Relaxed structures: Cmcm Sr2Ta2O7(010) on R-3m RbYS2(10-14)

3 cells of Sr2Ta2O7(010) on 2 of RbYS2(10-14), with [100] along [1-210]; the film is strained by +4.7% and +2.3% in the plane and −2.2% along its normal. The learned potential PET-MAD placed the film on the substrate, for up to three pairs of terminations. DFT then relaxed up to 6 Å on each side of the interface, with the rest of the substrate held and the rest of the film rigid, and the same atoms of each slab alone.

The interface (84 O, 14 Rb, 28 S, 24 Sr, 24 Ta and 14 Y atoms), relaxed in r2SCAN+rVV10:
188
Lattice="4.0475 0 0 0 17.8725 0 0 0 60.48" pbc="T T F"
S 2.026 0.532 7.836
Rb 0.006 6.787 7.795
S 2.026 9.468 7.836
Rb 0.006 15.723 7.795
Y 4.047 2.256 8.271
S 2.025 4.167 8.26
Y 4.047 11.192 8.271
S 2.025 13.103 8.26
S 0.001 2.355 10.91
S 0.001 11.291 10.91
Y 2.023 4.265 11.019
Rb 2.026 8.656 11.011
Y 2.023 13.201 11.019
Rb 2.026 17.593 11.011
S 0 6.103 11.232
S 0 15.039 11.232
S 2.024 4.202 13.8
S 2.024 13.138 13.8
Rb 0 1.603 14.024
Y 0 6.071 14.024
Rb 0 10.54 14.024
Y 0 15.008 14.024
S 2.024 7.941 14.247
S 2.024 16.877 14.247
S 0 6.035 16.787
S 0 14.971 16.787
Rb 2.024 3.437 17.011
Y 2.024 7.905 17.011
Rb 2.024 12.373 17.011
Y 2.024 16.841 17.011
S 0 0.838 17.235
S 0 9.774 17.235
S 2.024 7.868 19.775
S 2.024 16.805 19.775
Y 0 0.802 19.999
Rb 0 5.27 19.999
Y 0 9.738 19.999
Rb 0 14.206 19.999
S 2.024 2.671 20.223
S 2.024 11.607 20.223
S 0.001 9.687 22.743
S 0.001 0.78 22.794
Rb 2.025 7.117 22.942
Y 2.025 2.644 23.003
Y 2.025 11.549 22.975
Rb 2.024 16.021 22.98
S 0.001 4.506 23.186
S 0.001 13.407 23.171
S 2.025 11.489 25.741
S 2.025 2.747 25.828
Y 0.002 4.714 25.914
Rb 0.001 9.001 25.92
Y 0.001 13.325 25.911
Rb 0.001 17.849 26.05
S 2.025 6.457 26.126
S 2.025 15.158 26.09
O 0.002 13.217 28.315
O 0.002 4.488 28.358
O 0.002 1.377 28.523
O 0.002 7.408 28.616
O 0.002 10.306 28.62
Sr 2.026 2.794 28.727
O 0.002 16.359 28.676
Sr 2.025 14.835 28.913
Sr 2.025 8.728 29.105
Ta 0.001 5.875 29.592
Ta 0 11.84 29.58
Ta 0.002 17.847 29.723
O 2.026 11.945 29.937
O 2.026 0.055 30.033
O 2.026 5.947 29.952
O 0.003 13.543 31.206
O 0.003 1.579 31.311
O 0.002 4.555 31.291
O 0.003 7.554 31.282
O 0.002 10.549 31.341
O 0.002 16.514 31.402
Ta 0.003 3.037 32.503
Sr 2.026 5.97 32.524
Ta 0.002 9.002 32.509
Sr 2.025 11.957 32.508
Ta 0.001 14.942 32.497
Sr 2.026 0.026 32.575
O 2.026 3.084 32.696
O 2.026 9.03 32.668
O 2.026 14.95 32.686
O 0.001 1.585 33.979
O 0.005 4.558 33.975
O 0.001 7.543 33.979
O 0.005 10.516 33.975
O 0.001 13.5 33.979
O 0.005 16.473 33.975
O 2.026 0.091 35.24
O 2.026 6.048 35.24
O 2.026 12.006 35.24
Sr 2.026 3.07 35.389
Sr 2.026 9.027 35.389
Sr 2.026 14.985 35.389
Ta 0.002 0.09 35.451
Ta 0.002 6.048 35.451
Ta 0.002 12.005 35.451
O 0.004 1.584 36.648
O 0.001 4.553 36.646
O 0.004 7.542 36.648
O 0.001 10.51 36.646
O 0.004 13.499 36.648
O 0.001 16.468 36.646
O 2.026 3.07 37.948
O 2.026 9.027 37.948
O 2.026 14.985 37.948
Ta 0.002 3.068 38.237
Ta 0.002 9.026 38.237
Ta 0.002 14.983 38.237
O 0.002 1.694 39.491
O 0.003 4.442 39.494
O 0.002 7.651 39.491
O 0.003 10.399 39.494
O 0.002 13.609 39.491
O 0.003 16.357 39.494
Sr 2.026 0.088 39.585
Sr 2.026 6.045 39.585
Sr 2.026 12.003 39.585
O 2.025 1.462 41.744
Sr 0.003 3.067 41.653
O 2.027 4.673 41.75
O 2.025 7.42 41.744
Sr 0.003 9.024 41.653
O 2.027 10.63 41.75
O 2.025 13.377 41.744
Sr 0.003 14.982 41.653
O 2.027 16.588 41.75
Ta 2.026 0.091 43.003
Ta 2.026 6.048 43.003
Ta 2.026 12.006 43.003
O 0.002 0.093 43.291
O 0.002 6.05 43.291
O 0.002 12.008 43.291
O 2.028 1.573 44.595
O 2.025 4.567 44.595
O 2.028 7.531 44.595
O 2.025 10.524 44.595
O 2.028 13.488 44.595
O 2.025 16.482 44.595
Sr 0.002 0.092 45.849
Ta 2.026 3.07 45.789
Sr 0.002 6.05 45.849
Ta 2.026 9.028 45.789
Sr 0.002 12.007 45.849
Ta 2.026 14.985 45.789
O 0.003 3.07 46
O 0.003 9.027 46
O 0.003 14.985 46
O 2.024 1.585 47.268
O 2.029 4.558 47.264
O 2.024 7.543 47.268
O 2.029 10.516 47.264
O 2.024 13.5 47.268
O 2.029 16.473 47.264
O 0.003 0.091 48.529
O 0.003 6.048 48.529
O 0.003 12.006 48.529
Ta 2.039 0.09 48.732
Sr 0.014 3.069 48.71
Ta 2.039 6.048 48.732
Sr 0.014 9.027 48.71
Ta 2.039 12.005 48.732
Sr 0.014 14.984 48.71
O 2.027 1.576 49.934
O 2.023 4.575 49.946
O 2.027 7.533 49.934
O 2.023 10.532 49.946
O 2.027 13.491 49.934
O 2.023 16.49 49.946
O 0.005 3.064 51.277
O 0.005 9.022 51.277
O 0.005 14.979 51.277
Ta 2.034 3.05 51.635
Ta 2.034 9.008 51.635
Ta 2.034 14.966 51.635
Sr 0.007 0.057 52.211
Sr 0.007 6.014 52.211
Sr 0.007 11.972 52.211
O 2.03 1.561 52.698
O 2.032 4.531 52.713
O 2.03 7.519 52.698
O 2.032 10.489 52.713
O 2.03 13.476 52.698
O 2.032 16.446 52.713

The strained slab of Cmcm Sr2Ta2O7(010) alone (84 O, 24 Sr and 24 Ta atoms), relaxed in r2SCAN+rVV10:
132
Lattice="4.0475 0 0 0 17.8725 0 0 0 38.4" pbc="T T F"
O 0.003 5.055 7.054
O 0.003 11.012 7.054
O 0.003 16.97 7.054
O 0.004 2.061 7.265
O 0.004 8.018 7.266
O 0.004 13.976 7.266
Sr 2.028 3.702 7.622
Sr 2.028 9.659 7.622
Sr 2.028 15.617 7.623
Ta 0.005 0.524 8.221
Ta 0.004 6.481 8.221
Ta 0.004 12.439 8.221
O 2.026 0.318 8.578
O 2.026 6.275 8.578
O 2.026 12.233 8.578
O 0 4.488 9.828
O 0 10.445 9.828
O 0 16.403 9.827
O 0.002 1.534 10.044
O 0.002 7.491 10.044
O 0.002 13.448 10.044
Ta 0.004 3.147 11.141
Ta 0.004 9.104 11.141
Ta 0.004 15.062 11.141
Sr 2.028 0.229 11.159
Sr 2.028 6.186 11.159
Sr 2.028 12.143 11.159
O 2.024 3.097 11.32
O 2.024 9.055 11.32
O 2.024 15.012 11.32
O 4.045 1.594 12.614
O 0.002 4.567 12.61
O 4.045 7.551 12.614
O 0.002 10.524 12.61
O 4.045 13.509 12.614
O 0.002 16.482 12.61
O 2.023 0.099 13.875
O 2.023 6.057 13.875
O 2.023 12.014 13.875
Sr 2.023 3.079 14.024
Sr 2.023 9.036 14.024
Sr 2.023 14.994 14.024
Ta 4.047 0.099 14.086
Ta 4.047 6.057 14.086
Ta 4.047 12.014 14.086
O 0.001 1.593 15.283
O 4.045 4.562 15.281
O 0.001 7.551 15.283
O 4.045 10.519 15.281
O 0.001 13.508 15.283
O 4.045 16.477 15.281
O 2.023 3.079 16.583
O 2.023 9.036 16.583
O 2.023 14.994 16.583
Ta 4.046 3.077 16.872
Ta 4.046 9.035 16.872
Ta 4.046 14.992 16.872
O 4.046 1.702 18.127
O 0 4.45 18.129
O 4.046 7.66 18.127
O 0 10.408 18.129
O 4.046 13.617 18.127
O 0 16.366 18.129
Sr 2.023 0.097 18.22
Sr 2.023 6.054 18.22
Sr 2.023 12.012 18.22
Sr 4.047 3.076 20.288
Sr 4.047 9.033 20.288
Sr 4.047 14.99 20.288
O 2.022 1.471 20.379
O 2.024 4.681 20.385
O 2.022 7.428 20.379
O 2.024 10.639 20.385
O 2.022 13.386 20.379
O 2.024 16.596 20.385
Ta 2.023 0.1 21.638
Ta 2.023 6.057 21.638
Ta 2.023 12.015 21.638
O 4.047 0.102 21.926
O 4.047 6.059 21.926
O 4.047 12.017 21.926
O 2.025 1.582 23.23
O 2.022 4.576 23.23
O 2.025 7.54 23.23
O 2.022 10.533 23.23
O 2.025 13.497 23.23
O 2.022 16.491 23.23
Ta 2.023 3.079 24.424
Ta 2.023 9.036 24.424
Ta 2.023 14.994 24.424
Sr 4.047 0.101 24.484
Sr 4.047 6.059 24.484
Sr 4.047 12.016 24.484
O 4.047 3.078 24.635
O 4.047 9.036 24.635
O 4.047 14.993 24.635
O 2.021 1.594 25.903
O 2.026 4.567 25.899
O 2.021 7.551 25.903
O 2.026 10.524 25.899
O 2.021 13.509 25.903
O 2.026 16.482 25.899
O 0 0.099 27.164
O 0 6.057 27.164
O 0 12.014 27.164
Sr 0.011 3.078 27.345
Sr 0.011 9.036 27.345
Sr 0.011 14.993 27.345
Ta 2.036 0.099 27.367
Ta 2.036 6.057 27.367
Ta 2.036 12.014 27.367
O 2.024 1.584 28.569
O 2.02 4.583 28.581
O 2.024 7.542 28.569
O 2.02 10.541 28.581
O 2.024 13.499 28.569
O 2.02 16.498 28.581
O 0.002 3.073 29.912
O 0.002 9.031 29.912
O 0.002 14.988 29.912
Ta 2.031 3.059 30.27
Ta 2.031 9.017 30.27
Ta 2.031 14.974 30.27
Sr 0.004 0.066 30.846
Sr 0.004 6.023 30.846
Sr 0.004 11.981 30.846
O 2.027 1.57 31.333
O 2.029 4.54 31.348
O 2.027 7.527 31.333
O 2.029 10.497 31.348
O 2.027 13.485 31.333
O 2.029 16.455 31.348
